Relaxed crystal structures

Nb48Si16C (P2), no spin, relaxed in r2SCAN:
{"group": "P2", "cell": {"a": 10.251, "b": 10.424, "c": 10.285, "beta": 89.87}, "sites": [["Nb", "2e", 0.8101, 0.1176, 0.7847], ["Nb", "2e", 0.8057, 0.6214, 0.7816], ["Nb", "2e", 0.6822, 0.387, 0.7105], ["Nb", "2e", 0.6895, 0.8849, 0.7135], ["Nb", "2e", 0.7848, 0.3691, 0.1884], ["Nb", "2e", 0.7858, 0.8705, 0.1914], ["Nb", "2e", 0.714, 0.1351, 0.3104], ["Nb", "2e", 0.7111, 0.6365, 0.3171], ["Nb", "2e", 0.484, 0.0141, 0.8543], ["Nb", "2e", 0.4779, 0.5161, 0.8528], ["Nb", "2e", 0.018, 0.4902, 0.643], ["Nb", "2e", 0.0165, 0.9888, 0.6448], ["Nb", "2e", 0.8541, 0.2648, 0.5212], ["Nb", "2e", 0.8542, 0.7652, 0.517], ["Nb", "2e", 0.6457, 0.2393, 0.9815], ["Nb", "2e", 0.6435, 0.7416, 0.983], ["Nb", "2e", 0.9059, 0.3499, 0.8894], ["Nb", "2e", 0.9156, 0.8588, 0.9022], ["Nb", "2e", 0.5839, 0.1449, 0.5984], ["Nb", "2e", 0.5843, 0.6458, 0.5951], ["Nb", "2e", 0.9038, 0.1086, 0.0849], ["Nb", "2e", 0.8891, 0.6181, 0.0886], ["Nb", "2e", 0.5984, 0.3932, 0.4154], ["Nb", "2e", 0.5964, 0.8958, 0.4156], ["Si", "2e", 0.4691, 0.2674, 0.7953], ["Si", "2e", 0.4714, 0.7689, 0.7931], ["Si", "2e", 0.0334, 0.2346, 0.7024], ["Si", "2e", 0.0284, 0.7365, 0.7045], ["Si", "2e", 0.7937, 0.0178, 0.5283], ["Si", "2e", 0.7942, 0.5178, 0.5297], ["Si", "2e", 0.6997, 0.4871, 0.9655], ["Si", "2e", 0.706, 0.9867, 0.9715], ["C", "1a", 0, 0.4781, 0]]}

Nb3Si (P42/n), relaxed in revTPSS:
{"group": "P4_2/n", "origin": 2, "cell": {"a": 10.191, "c": 5.163}, "sites": [["Nb", "8g", 0.0365, 0.5588, 0.2367], ["Nb", "8g", 0.1043, 0.2349, 0.0227], ["Nb", "8g", 0.1536, 0.6653, 0.7181], ["Si", "8g", 0.0441, 0.2232, 0.5287]]}
